Relaxed structures from a DFT study of Sb substituting for Si at the coincidence interface of C54 TiSi2(001) with Ru(0001)

They can include metastable forms and reference structures, such as a clean host or a free molecule. Learned potentials proposed many of the starting structures, and made any amorphous part.

A periodic cell (Ru48SbSi55Ti28), relaxed in r2SCAN with the first 24 atoms held:
132
Lattice="9.5153 0 0 4.7153 8.2648 0 -1.969 -2.0813 23.2306" pbc="T T T"
Ru 2.445 -1.379 18.909
Ru 7.202 -1.379 18.909
Ru 4.803 2.753 18.909
Ru 9.56 2.753 18.909
Ru 0.071 0.02 18.952
Ru 4.828 0.02 18.952
Ru 2.451 1.391 18.99
Ru 7.209 1.391 18.99
Ru 2.429 4.152 18.952
Ru 7.186 4.152 18.952
Ru 4.808 5.523 18.99
Ru 9.566 5.523 18.99
Si -0.658 -1.303 20.881
Si 4.1 -1.303 20.881
Si 1.756 -0.006 20.886
Si 6.514 -0.006 20.886
Si 1.7 2.829 20.881
Si 6.458 2.829 20.881
Si 4.114 4.127 20.886
Si 8.872 4.127 20.886
Ti 4.128 1.396 21.057
Ti 8.885 1.396 21.057
Ti 6.485 5.529 21.057
Ti 11.243 5.529 21.057
Si 0.188 0.104 2.018
Si 4.945 0.104 2.02
Ti 2.601 1.499 2.029
Ti 7.361 1.498 2.021
Si 5.005 2.898 2.014
Si 9.772 2.895 2.024
Si 2.543 4.236 2.017
Si 7.306 4.236 2.015
Ti 4.961 5.629 2.023
Ti 9.717 5.631 2.03
Si 7.374 7.03 2.025
Si 12.132 7.028 2.02
Si 8.58 0.838 4.145
Si 6.142 2.21 4.119
Ti 3.776 3.567 4.15
Si 6.184 4.958 4.146
Si 3.736 6.293 4.139
Ti 10.895 7.694 4.149
Si 3.821 0.834 4.152
Si 1.375 2.177 4.153
Ti 8.537 3.569 4.152
Si 10.941 4.956 4.154
Si 8.493 6.302 4.154
Ti 6.134 7.699 4.153
Si 6.119 0.906 6.19
Ti 13.312 7.689 6.232
Ti 3.798 -0.56 6.273
Si 1.457 0.846 6.279
Si 3.73 2.175 6.286
Si 8.509 2.172 6.29
Ti 6.159 3.571 6.28
Ti 10.915 3.569 6.285
Si 3.812 4.977 6.287
Si 8.572 4.975 6.285
Si 6.127 6.277 6.267
Si 10.86 6.277 6.283
Si 2.574 0.082 8.406
Sb 7.331 0.08 8.449
Ti 4.943 1.51 8.446
Si 2.624 2.916 8.424
Si 7.392 3.004 8.446
Si 4.927 4.208 8.415
Si 9.692 4.208 8.415
Ti 7.333 5.631 8.45
Si 5.071 7.015 8.396
Si 9.631 6.989 8.411
Ti 9.774 1.515 8.453
Ti 12.09 5.592 8.469
Ti 2.522 1.488 10.501
Ti 4.874 5.636 10.504
Ti 9.627 5.624 10.509
Ti 7.29 1.592 10.597
Si 0.137 0.128 10.689
Si 4.878 0.13 10.682
Si 4.892 2.815 10.675
Si 9.7 2.811 10.676
Si 2.475 4.227 10.684
Si 7.224 4.306 10.681
Si 7.273 6.943 10.677
Si 12.009 6.811 10.778
Ru 1.668 0.01 12.577
Ru 6.419 0.003 12.565
Ru 1.654 2.747 12.622
Ru 6.39 2.767 12.627
Ru 4.022 4.141 12.575
Ru 8.776 4.136 12.557
Ru 4.021 6.886 12.628
Ru 8.764 6.883 12.616
Ru 4.014 1.375 12.664
Ru 8.786 1.367 12.666
Ru 6.369 5.509 12.661
Ru 11.12 5.484 12.687
Ru 2.436 1.378 14.735
Ru 7.192 1.377 14.73
Ru 4.793 5.51 14.735
Ru 9.538 5.509 14.738
Ru 0.075 0.007 14.762
Ru 4.831 0.004 14.751
Ru 4.804 2.753 14.758
Ru 9.569 2.756 14.752
Ru 2.433 4.132 14.763
Ru 7.19 4.142 14.755
Ru 7.169 6.885 14.754
Ru 11.925 6.886 14.751
Ru -0.716 -1.375 16.818
Ru 4.044 -1.373 16.818
Ru 1.664 0.005 16.817
Ru 6.419 0.006 16.814
Ru 4.019 1.377 16.843
Ru 8.775 1.379 16.841
Ru 1.642 2.754 16.819
Ru 6.4 2.757 16.815
Ru 4.021 4.138 16.819
Ru 8.776 4.136 16.818
Ru 6.376 5.51 16.843
Ru 11.132 5.511 16.841
Si 0.578 -1.966 23.139
Si 5.335 -1.968 23.135
Ti 3.001 -0.583 23.097
Ti 7.758 -0.581 23.097
Si 0.665 0.798 23.128
Si 5.424 0.799 23.126
Si 2.936 2.17 23.133
Si 7.694 2.167 23.139
Ti 5.359 3.552 23.097
Ti 10.116 3.551 23.096
Si 3.024 4.933 23.127
Si 7.781 4.931 23.128

A periodic cell (Ru48SbSi55Ti28), relaxed in r2SCAN with the first 24 atoms held:
132
Lattice="9.5153 0 0 4.7153 8.2648 0 -1.969 -2.0813 23.2306" pbc="T T T"
Ru 2.445 -1.379 18.909
Ru 7.202 -1.379 18.909
Ru 4.803 2.753 18.909
Ru 9.56 2.753 18.909
Ru 0.071 0.02 18.952
Ru 4.828 0.02 18.952
Ru 2.451 1.391 18.99
Ru 7.209 1.391 18.99
Ru 2.429 4.152 18.952
Ru 7.186 4.152 18.952
Ru 4.808 5.523 18.99
Ru 9.566 5.523 18.99
Si -0.658 -1.303 20.881
Si 4.1 -1.303 20.881
Si 1.756 -0.006 20.886
Si 6.514 -0.006 20.886
Si 1.7 2.829 20.881
Si 6.458 2.829 20.881
Si 4.114 4.127 20.886
Si 8.872 4.127 20.886
Ti 4.128 1.396 21.057
Ti 8.885 1.396 21.057
Ti 6.485 5.529 21.057
Ti 11.243 5.529 21.057
Si 0.18 0.086 2.013
Si 4.938 0.085 2.02
Ti 2.596 1.481 2.031
Ti 7.352 1.483 2.022
Si 5.005 2.878 2.021
Si 9.769 2.878 2.023
Si 2.54 4.219 2.019
Si 7.308 4.217 2.008
Ti 4.952 5.614 2.02
Ti 9.713 5.612 2.03
Si 7.367 7.01 2.026
Si 12.124 7.011 2.023
Si 8.573 0.818 4.138
Si 6.126 2.151 4.143
Ti 8.529 3.541 4.149
Si 6.166 4.897 4.115
Si 3.73 6.271 4.144
Ti 6.126 7.679 4.149
Si 3.815 0.808 4.155
Si 1.368 2.153 4.154
Ti 3.769 3.539 4.154
Si 10.934 4.933 4.154
Si 8.488 6.276 4.152
Ti 10.887 7.673 4.154
Si 6.205 6.199 6.186
Ti 13.228 7.69 6.227
Si 1.453 0.833 6.28
Si 6.184 0.836 6.262
Si 3.741 2.135 6.292
Si 8.5 2.134 6.29
Ti 6.151 3.54 6.276
Ti 10.913 3.542 6.286
Si 3.805 4.94 6.286
Si 8.587 4.936 6.283
Si 10.857 6.264 6.285
Ti 8.513 7.672 6.275
Si 2.675 0.112 8.408
Si 7.234 0.083 8.378
Si 2.613 2.889 8.432
Si 7.379 2.891 8.42
Si 4.912 4.092 8.436
Si 9.681 4.179 8.416
Ti 7.372 5.589 8.448
Sb 4.975 7.011 8.437
Si 9.732 7.016 8.418
Ti 4.982 1.469 8.455
Ti 9.734 1.502 8.47
Ti 12.053 5.579 8.456
Ti 2.498 1.461 10.511
Ti 7.259 1.464 10.499
Ti 9.627 5.605 10.501
Ti 4.862 5.518 10.588
Si 4.873 0.094 10.678
Si 4.901 2.738 10.696
Si 9.65 2.805 10.688
Si 2.448 4.223 10.683
Si 7.252 4.224 10.673
Si 7.281 6.903 10.699
Si 12.016 6.91 10.686
Si 0.098 0.203 10.774
Ru 1.675 0.016 12.589
Ru 6.422 0.019 12.577
Ru 1.651 2.761 12.614
Ru 6.416 2.758 12.612
Ru 4.013 4.138 12.58
Ru 8.781 4.155 12.584
Ru 4.009 6.902 12.609
Ru 8.774 6.892 12.62
Ru 4.014 1.382 12.657
Ru 8.759 1.41 12.695
Ru 6.384 5.517 12.66
Ru 11.128 5.518 12.662
Ru 2.436 1.388 14.733
Ru 7.181 1.387 14.741
Ru 4.793 5.52 14.729
Ru 9.553 5.519 14.734
Ru 11.927 6.896 14.749
Ru 0.074 0.015 14.756
Ru 4.832 0.017 14.757
Ru 4.813 2.761 14.751
Ru 9.572 2.771 14.761
Ru 2.428 4.148 14.757
Ru 7.188 4.146 14.756
Ru 7.17 6.894 14.756
Ru -0.715 -1.371 16.816
Ru 4.044 -1.37 16.817
Ru 1.663 0.01 16.817
Ru 6.42 0.008 16.819
Ru 4.019 1.383 16.842
Ru 8.776 1.383 16.842
Ru 1.645 2.762 16.819
Ru 6.4 2.764 16.819
Ru 4.02 4.143 16.814
Ru 8.777 4.146 16.819
Ru 6.375 5.515 16.842
Ru 11.135 5.516 16.843
Si 0.573 -1.979 23.139
Si 5.33 -1.981 23.137
Ti 2.995 -0.596 23.097
Ti 7.753 -0.594 23.096
Si 0.66 0.784 23.129
Si 5.418 0.782 23.123
Si 2.93 2.153 23.136
Si 7.689 2.154 23.138
Ti 5.353 3.539 23.097
Ti 10.111 3.537 23.097
Si 3.019 4.919 23.125
Si 7.776 4.917 23.129

A periodic cell (Ru48SbSi55Ti28), relaxed in r2SCAN with the first 24 atoms held:
132
Lattice="9.5153 0 0 4.7153 8.2648 0 -1.969 -2.0813 23.2306" pbc="T T T"
Ru 2.445 -1.379 18.909
Ru 7.202 -1.379 18.909
Ru 4.803 2.753 18.909
Ru 9.56 2.753 18.909
Ru 0.071 0.02 18.952
Ru 4.828 0.02 18.952
Ru 2.451 1.391 18.99
Ru 7.209 1.391 18.99
Ru 2.429 4.152 18.952
Ru 7.186 4.152 18.952
Ru 4.808 5.523 18.99
Ru 9.566 5.523 18.99
Si -0.658 -1.303 20.881
Si 4.1 -1.303 20.881
Si 1.756 -0.006 20.886
Si 6.514 -0.006 20.886
Si 1.7 2.829 20.881
Si 6.458 2.829 20.881
Si 4.114 4.127 20.886
Si 8.872 4.127 20.886
Ti 4.128 1.396 21.057
Ti 8.885 1.396 21.057
Ti 6.485 5.529 21.057
Ti 11.243 5.529 21.057
Si 0.189 0.098 2.009
Si 4.943 0.097 2.017
Ti 2.601 1.491 2.027
Ti 7.356 1.493 2.023
Si 5.013 2.889 2.021
Si 9.772 2.888 2.018
Si 2.544 4.23 2.017
Si 7.3 4.231 2.011
Ti 4.957 5.625 2.023
Ti 9.716 5.624 2.026
Si 7.373 7.02 2.02
Si 12.127 7.021 2.021
Si 8.575 0.809 4.134
Si 1.379 2.166 4.146
Si 6.134 2.161 4.148
Ti 3.776 3.556 4.149
Ti 8.534 3.56 4.138
Si 6.18 4.955 4.141
Si 10.936 4.952 4.149
Si 3.734 6.295 4.143
Si 8.492 6.298 4.148
Ti 6.133 7.694 4.141
Si 3.825 0.822 4.153
Ti 10.892 7.688 4.15
Si 8.555 2.137 6.235
Si 1.451 0.835 6.271
Si 6.206 0.829 6.277
Si 3.748 2.157 6.286
Ti 6.153 3.564 6.258
Ti 10.917 3.559 6.273
Si 3.799 4.97 6.272
Si 8.571 4.956 6.266
Si 6.099 6.293 6.261
Si 10.868 6.281 6.282
Ti 8.514 7.691 6.276
Ti 13.271 7.69 6.261
Si 7.385 2.761 8.282
Si 7.328 0.035 8.388
Si 2.569 0.089 8.387
Ti 4.976 1.49 8.444
Ti 9.738 1.483 8.438
Si 2.618 2.91 8.418
Si 4.903 4.206 8.373
Si 9.689 4.2 8.398
Ti 12.092 5.614 8.448
Ti 7.343 5.662 8.378
Si 4.98 7.039 8.398
Si 9.739 7.042 8.408
Ti 7.261 1.433 10.464
Ti 2.503 1.477 10.485
Ti 4.827 5.634 10.485
Ti 9.665 5.638 10.493
Sb 7.226 4.208 10.597
Si 7.277 7.037 10.643
Si 0.114 0.115 10.666
Si 4.863 0.111 10.667
Si 4.83 2.71 10.708
Si 9.713 2.748 10.693
Si 2.473 4.233 10.671
Si 12.02 6.928 10.669
Ru 1.661 0.019 12.582
Ru 6.421 0.013 12.562
Ru 1.661 2.752 12.63
Ru 8.835 4.145 12.649
Ru 4.027 4.151 12.565
Ru 4.014 6.887 12.603
Ru 8.762 6.882 12.612
Ru 4.007 1.366 12.673
Ru 8.762 1.384 12.65
Ru 6.386 2.71 12.66
Ru 11.129 5.508 12.658
Ru 6.353 5.558 12.697
Ru 2.431 1.382 14.739
Ru 7.193 1.371 14.736
Ru 4.785 5.517 14.733
Ru 9.559 5.523 14.74
Ru 11.928 6.891 14.747
Ru 0.068 0.011 14.753
Ru 4.832 0.002 14.758
Ru 9.572 2.747 14.757
Ru 4.804 2.756 14.755
Ru 2.436 4.146 14.759
Ru 7.186 4.143 14.751
Ru 7.171 6.9 14.756
Ru -0.715 -1.373 16.816
Ru 4.042 -1.373 16.819
Ru 1.66 0.007 16.817
Ru 6.42 0.006 16.817
Ru 4.019 1.378 16.841
Ru 8.775 1.379 16.843
Ru 1.644 2.761 16.82
Ru 6.401 2.758 16.816
Ru 4.021 4.14 16.817
Ru 8.779 4.139 16.815
Ru 6.375 5.514 16.839
Ru 11.137 5.514 16.841
Si 0.577 -1.97 23.137
Si 5.334 -1.971 23.137
Ti 3 -0.586 23.096
Ti 7.757 -0.586 23.094
Si 0.665 0.794 23.127
Si 5.422 0.794 23.125
Si 2.934 2.161 23.137
Si 7.692 2.162 23.137
Ti 5.357 3.547 23.094
Ti 10.115 3.546 23.096
Si 3.022 4.925 23.125
Si 7.78 4.926 23.127

A periodic cell (Ru48SbSi55Ti28), relaxed in r2SCAN with the first 24 atoms held:
132
Lattice="9.5153 0 0 4.7153 8.2648 0 -1.969 -2.0813 23.2306" pbc="T T T"
Ru 2.445 -1.379 18.909
Ru 7.202 -1.379 18.909
Ru 4.803 2.753 18.909
Ru 9.56 2.753 18.909
Ru 0.071 0.02 18.952
Ru 4.828 0.02 18.952
Ru 2.451 1.391 18.99
Ru 7.209 1.391 18.99
Ru 2.429 4.152 18.952
Ru 7.186 4.152 18.952
Ru 4.808 5.523 18.99
Ru 9.566 5.523 18.99
Si -0.658 -1.303 20.881
Si 4.1 -1.303 20.881
Si 1.756 -0.006 20.886
Si 6.514 -0.006 20.886
Si 1.7 2.829 20.881
Si 6.458 2.829 20.881
Si 4.114 4.127 20.886
Si 8.872 4.127 20.886
Ti 4.128 1.396 21.057
Ti 8.885 1.396 21.057
Ti 6.485 5.529 21.057
Ti 11.243 5.529 21.057
Si 0.182 0.092 2.016
Si 4.939 0.093 2.012
Ti 2.596 1.487 2.026
Ti 7.356 1.485 2.025
Si 5.007 2.883 2.015
Si 9.768 2.883 2.023
Si 2.539 4.226 2.014
Si 7.299 4.225 2.016
Ti 4.955 5.618 2.024
Ti 9.712 5.619 2.026
Si 7.367 7.016 2.023
Si 12.127 7.014 2.018
Si 3.813 0.809 4.145
Si 6.131 2.165 4.136
Ti 3.77 3.543 4.141
Ti 8.527 3.548 4.149
Si 6.173 4.945 4.147
Si 10.929 4.94 4.147
Si 3.726 6.284 4.141
Si 8.486 6.285 4.148
Ti 10.884 7.678 4.138
Si 8.573 0.812 4.15
Si 1.367 2.151 4.151
Ti 6.127 7.68 4.151
Si 6.156 0.836 6.234
Si 1.446 0.82 6.28
Si 3.744 2.138 6.275
Si 8.503 2.146 6.282
Ti 6.154 3.549 6.266
Ti 10.912 3.549 6.273
Si 3.815 4.945 6.256
Si 8.556 4.957 6.277
Si 6.109 6.271 6.283
Si 10.857 6.283 6.268
Ti 8.502 7.682 6.267
Ti 13.271 7.676 6.263
Si 7.313 0.19 8.282
Si 2.563 0.05 8.402
Ti 4.968 1.469 8.44
Ti 9.733 1.474 8.442
Si 2.621 2.872 8.398
Si 7.373 2.918 8.406
Si 4.919 4.181 8.393
Si 9.678 4.178 8.39
Ti 7.329 5.607 8.449
Ti 12.085 5.558 8.371
Si 4.982 7.021 8.402
Si 9.711 7.016 8.39
Ti 2.515 1.475 10.484
Ti 7.27 1.505 10.474
Ti 4.917 5.586 10.491
Ti 9.577 5.577 10.479
Sb 12.01 6.964 10.601
Si 0.193 0.163 10.682
Si 4.809 0.152 10.692
Si 4.9 2.788 10.669
Si 9.663 2.78 10.673
Si 2.463 4.14 10.657
Si 7.223 4.229 10.667
Si 7.264 6.93 10.674
Ru 1.675 0.019 12.589
Ru 6.387 0.071 12.649
Ru 1.649 2.747 12.62
Ru 6.412 2.757 12.608
Ru 8.781 4.148 12.562
Ru 4.02 4.153 12.566
Ru 8.778 6.887 12.602
Ru 4.01 1.391 12.674
Ru 8.765 1.376 12.655
Ru 6.37 5.516 12.656
Ru 11.117 5.474 12.676
Ru 4.067 6.886 12.68
Ru 2.433 1.384 14.738
Ru 7.194 1.397 14.741
Ru 4.801 5.506 14.74
Ru 9.547 5.514 14.728
Ru 11.924 6.888 14.747
Ru 0.08 0.022 14.76
Ru 4.822 0.012 14.761
Ru 4.812 2.769 14.754
Ru 9.565 2.759 14.752
Ru 2.433 4.139 14.755
Ru 7.19 4.145 14.752
Ru 7.175 6.889 14.753
Ru -0.714 -1.371 16.815
Ru 4.045 -1.375 16.819
Ru 1.665 0.006 16.819
Ru 6.421 0.009 16.815
Ru 4.018 1.384 16.841
Ru 8.777 1.384 16.843
Ru 1.642 2.761 16.817
Ru 6.4 2.763 16.817
Ru 4.019 4.141 16.818
Ru 8.778 4.142 16.815
Ru 6.379 5.513 16.841
Ru 11.133 5.512 16.839
Si 0.574 -1.975 23.138
Si 5.331 -1.975 23.135
Ti 2.996 -0.591 23.094
Ti 7.754 -0.59 23.096
Si 0.661 0.789 23.127
Si 5.419 0.79 23.127
Si 2.932 2.158 23.135
Si 7.689 2.156 23.137
Ti 5.354 3.542 23.096
Ti 10.112 3.541 23.095
Si 3.02 4.923 23.127
Si 7.777 4.921 23.126

A slab (Ru48SbSi55Ti28), relaxed in r2SCAN with the first 24 atoms held:
132
Lattice="9.5153 0 0 4.7153 8.2648 0 0 0 34.15" pbc="T T F"
Ru 4.803 2.753 12.722
Ru 9.56 2.753 12.722
Ru 7.16 6.886 12.722
Ru 11.917 6.886 12.722
Ru 0.071 0.02 12.765
Ru 4.828 0.02 12.765
Ru 2.451 1.391 12.802
Ru 7.209 1.391 12.802
Ru 2.429 4.152 12.765
Ru 7.186 4.152 12.765
Ru 4.808 5.523 12.802
Ru 9.566 5.523 12.802
Si 1.7 2.829 14.694
Si 6.458 2.829 14.694
Si 4.114 4.127 14.698
Si 8.872 4.127 14.698
Si 4.057 6.962 14.694
Si 8.815 6.962 14.694
Si 6.471 8.259 14.698
Si 11.229 8.259 14.698
Ti 4.128 1.396 14.869
Ti 8.885 1.396 14.869
Ti 6.485 5.529 14.869
Ti 11.243 5.529 14.869
Ru 1.663 0.003 6.504
Ru 6.421 0.004 6.504
Ru 4.032 1.383 6.506
Ru 8.79 1.383 6.506
Ru 1.649 2.764 6.504
Ru 6.407 2.764 6.504
Ru 4.021 4.136 6.504
Ru 8.779 4.136 6.504
Ru 6.39 5.515 6.506
Ru 11.147 5.515 6.506
Ru 4.007 6.897 6.504
Ru 8.765 6.897 6.504
Ru 0.073 0.011 8.525
Ru 4.831 0.011 8.526
Ru 2.445 1.387 8.525
Ru 7.203 1.387 8.525
Ru 4.816 2.761 8.523
Ru 9.574 2.761 8.523
Ru 2.431 4.144 8.525
Ru 7.188 4.144 8.526
Ru 4.803 5.519 8.525
Ru 9.561 5.519 8.525
Ru 7.174 6.894 8.523
Ru 11.931 6.894 8.523
Ru 1.664 0.004 10.62
Ru 6.421 0.004 10.62
Ru 4.026 1.385 10.639
Ru 8.784 1.385 10.639
Ru 1.639 2.765 10.62
Ru 6.396 2.765 10.62
Ru 4.021 4.136 10.619
Ru 8.779 4.136 10.619
Ru 6.384 5.517 10.639
Ru 11.142 5.517 10.639
Ru 3.997 6.897 10.62
Ru 8.754 6.897 10.62
Si 0.667 0.8 16.947
Si 5.425 0.8 16.947
Ti 10.117 3.55 16.916
Ti 5.359 3.551 16.915
Si 3.024 4.929 16.948
Si 7.781 4.929 16.948
Ti 7.717 7.683 16.916
Ti 12.474 7.683 16.916
Si 2.936 2.165 16.959
Si 7.694 2.166 16.959
Si 5.293 6.296 16.958
Si 10.051 6.294 16.958
Si 3.045 0.808 19.08
Si 7.804 0.809 19.078
Si 5.334 2.152 19.07
Si 10.091 2.152 19.076
Ti 2.992 3.545 19.091
Ti 7.752 3.547 19.091
Si 5.408 4.942 19.079
Si 10.169 4.94 19.082
Si 7.696 6.287 19.071
Si 12.453 6.286 19.073
Ti 5.349 7.679 19.083
Ti 10.108 7.678 19.081
Si 4.174 0.09 21.204
Si 8.927 0.096 21.208
Ti 1.813 1.488 21.213
Ti 6.569 1.486 21.207
Si 4.223 2.88 21.218
Si 8.979 2.875 21.227
Si 6.516 4.205 21.222
Si 11.277 4.212 21.226
Ti 4.168 5.604 21.211
Ti 8.922 5.602 21.206
Si 6.568 6.996 21.204
Si 11.323 6.997 21.205
Si 1.792 0.078 23.31
Si 6.536 0.089 23.319
Ti 4.167 1.49 23.332
Ti 6.565 5.603 23.335
Ti 11.324 5.619 23.345
Si 4.197 7.008 23.311
Si 8.948 7.004 23.308
Ti 8.93 1.473 23.359
Si 1.826 2.887 23.382
Si 6.602 2.881 23.372
Si 4.148 4.198 23.375
Si 8.908 4.202 23.368
Si 5.436 0.836 25.393
Si 5.296 6.237 25.431
Ti 7.734 7.683 25.421
Ti 12.498 7.672 25.432
Si 0.666 0.761 25.454
Si 2.966 2.138 25.54
Si 3.017 4.953 25.525
Si 7.775 4.973 25.511
Si 10.1 6.369 25.452
Si 7.724 2.12 25.565
Ti 5.378 3.519 25.564
Ti 10.123 3.582 25.553
Ti 10.146 7.889 27.546
Si 2.946 0.713 27.632
Si 10.142 1.898 27.62
Ti 2.699 3.582 27.63
Ti 8.016 3.557 27.629
Si 5.748 5.086 27.575
Si 12.47 6.335 27.639
Si 7.88 6.41 27.646
Ti 5.383 7.585 27.584
Si 7.942 0.672 27.679
Si 10.146 5.298 27.652
Sb 5.256 2.596 28.4

A slab (Ru48SbSi55Ti28), relaxed in r2SCAN with the first 24 atoms held:
132
Lattice="9.5153 0 0 4.7153 8.2648 0 0 0 34.15" pbc="T T F"
Ru 4.803 2.753 12.722
Ru 9.56 2.753 12.722
Ru 7.16 6.886 12.722
Ru 11.917 6.886 12.722
Ru 0.071 0.02 12.765
Ru 4.828 0.02 12.765
Ru 2.451 1.391 12.802
Ru 7.209 1.391 12.802
Ru 2.429 4.152 12.765
Ru 7.186 4.152 12.765
Ru 4.808 5.523 12.802
Ru 9.566 5.523 12.802
Si 1.7 2.829 14.694
Si 6.458 2.829 14.694
Si 4.114 4.127 14.698
Si 8.872 4.127 14.698
Si 4.057 6.962 14.694
Si 8.815 6.962 14.694
Si 6.471 8.259 14.698
Si 11.229 8.259 14.698
Ti 4.128 1.396 14.869
Ti 8.885 1.396 14.869
Ti 6.485 5.529 14.869
Ti 11.243 5.529 14.869
Ru 1.663 0.003 6.504
Ru 6.421 0.004 6.504
Ru 4.032 1.383 6.506
Ru 8.79 1.383 6.506
Ru 1.649 2.764 6.504
Ru 6.407 2.764 6.504
Ru 4.021 4.136 6.504
Ru 8.778 4.136 6.504
Ru 6.39 5.515 6.506
Ru 11.147 5.515 6.506
Ru 4.007 6.897 6.504
Ru 8.765 6.897 6.504
Ru 0.073 0.011 8.525
Ru 4.831 0.011 8.525
Ru 2.446 1.387 8.524
Ru 7.203 1.387 8.524
Ru 4.816 2.761 8.523
Ru 9.574 2.761 8.523
Ru 2.431 4.144 8.525
Ru 7.188 4.144 8.525
Ru 4.803 5.519 8.525
Ru 9.561 5.519 8.524
Ru 7.174 6.894 8.523
Ru 11.931 6.894 8.523
Ru 1.664 0.004 10.619
Ru 6.421 0.004 10.619
Ru 4.026 1.385 10.639
Ru 8.784 1.385 10.639
Ru 1.639 2.765 10.62
Ru 6.396 2.765 10.62
Ru 4.021 4.136 10.62
Ru 8.779 4.136 10.619
Ru 6.384 5.517 10.639
Ru 11.142 5.517 10.639
Ru 3.996 6.897 10.619
Ru 8.754 6.897 10.62
Si 0.665 0.799 16.949
Si 5.423 0.797 16.944
Ti 10.117 3.55 16.918
Ti 5.359 3.551 16.913
Si 3.024 4.929 16.945
Ti 7.716 7.682 16.919
Ti 12.474 7.682 16.913
Si 2.934 2.163 16.958
Si 7.693 2.165 16.958
Si 7.781 4.931 16.95
Si 5.293 6.297 16.958
Si 10.051 6.295 16.959
Si 3.043 0.812 19.084
Si 7.807 0.806 19.072
Si 5.331 2.153 19.062
Si 10.089 2.15 19.082
Ti 2.987 3.547 19.084
Ti 7.749 3.544 19.09
Si 5.404 4.94 19.075
Si 10.158 4.942 19.086
Si 7.693 6.284 19.081
Si 12.45 6.284 19.066
Ti 5.351 7.675 19.088
Ti 10.106 7.678 19.082
Si 4.162 0.079 21.208
Si 8.919 0.079 21.206
Ti 1.806 1.475 21.227
Ti 6.563 1.476 21.189
Si 4.213 2.874 21.2
Si 8.971 2.877 21.224
Si 6.521 4.219 21.213
Si 11.276 4.219 21.218
Ti 4.165 5.61 21.202
Ti 8.919 5.605 21.226
Si 6.568 6.996 21.227
Si 11.325 6.998 21.206
Si 6.528 0.082 23.31
Ti 4.192 1.49 23.32
Ti 8.947 1.459 23.332
Si 6.61 2.867 23.314
Si 4.131 4.21 23.322
Ti 11.294 5.625 23.344
Si 4.211 7.003 23.333
Si 1.815 0.064 23.369
Si 1.8 2.89 23.356
Si 8.898 4.204 23.395
Ti 6.556 5.593 23.361
Si 8.926 7.03 23.355
Si 5.403 0.843 25.435
Si 7.732 2.114 25.445
Si 2.979 2.18 25.432
Ti 5.374 3.551 25.434
Ti 12.474 7.67 25.432
Si 0.635 0.763 25.463
Si 3.013 4.98 25.467
Si 5.316 6.236 25.493
Si 10.018 6.33 25.475
Ti 10.136 3.576 25.571
Si 7.806 4.899 25.566
Ti 7.72 7.64 25.59
Si 3.034 1.012 27.537
Si 10.067 1.944 27.59
Ti 7.592 3.318 27.605
Ti 2.828 3.583 27.565
Si 5.222 4.841 27.634
Si 10.408 5.32 27.624
Ti 5.453 7.62 27.582
Ti 10.221 7.892 27.582
Si 7.978 0.589 27.732
Si 5.133 2.395 27.745
Si 12.625 6.382 27.675
Sb 7.786 6.075 28.334
